Relaxed surfaces of Pb3SnTe4 (P4/mmm)

Miller indices refer to the conventional cell with roughly a = 4.6 Å, c = 13.0 Å. A slab's termination, or an adsorbate's site, needn't be the most stable one. Unless it was free, the lattice is the bulk crystal's, which may come from another functional.

A (110) slab with H added as an adsorbate (HPb9Sn3Te12, net moment 1 μB), relaxed in r2SCAN+rVV10 with the first 16 atoms held:
25
Lattice="6.4529 0 0 0 12.9068 0 0 0 20.8729" pbc="T T F"
Te 3.226 0 5.986
Te 0 3.27 5.986
Te 0 9.637 5.986
Pb 0 0 6.1
Pb 3.226 3.236 6.097
Te 3.226 6.453 6.082
Pb 3.226 9.67 6.097
Sn 0 6.453 6.169
Te 0 0 9.186
Pb 3.226 0 9.186
Pb 0 3.228 9.186
Te 3.226 3.263 9.186
Te 0 6.453 9.186
Sn 3.226 6.453 9.186
Te 3.226 9.644 9.186
Pb 0 9.679 9.186
Pb 3.231 3.09 12.319
Pb 3.221 9.777 12.317
Pb 6.451 12.773 12.319
Te 6.44 3.269 12.423
Sn 6.382 6.294 12.383
Te 6.449 9.668 12.421
Te 3.221 0.003 12.461
Te 3.146 6.453 12.584
H 3.058 6.518 14.26

A (110) slab with H added as an adsorbate (HPb9Sn3Te12, net moment 0.5 μB), relaxed in r2SCAN+rVV10 with the first 16 atoms held:
25
Lattice="6.4529 0 0 0 12.9068 0 0 0 20.8729" pbc="T T F"
Te 3.226 0 5.986
Te 0 3.27 5.986
Te 0 9.637 5.986
Pb 0 0 6.1
Pb 3.226 3.236 6.097
Te 3.226 6.453 6.082
Pb 3.226 9.67 6.097
Sn 0 6.453 6.169
Te 0 0 9.186
Pb 3.226 0 9.186
Pb 0 3.228 9.186
Te 3.226 3.263 9.186
Te 0 6.453 9.186
Sn 3.226 6.453 9.186
Te 3.226 9.644 9.186
Pb 0 9.679 9.186
H 6.336 4.166 11.155
Te 3.35 6.265 12.322
Pb 3.318 9.42 12.308
Te 6.416 9.614 12.42
Pb 6.329 12.656 12.359
Te 3.101 12.768 12.394
Sn 6.131 5.341 12.545
Pb 2.994 2.919 12.567
Te 5.571 2.909 14
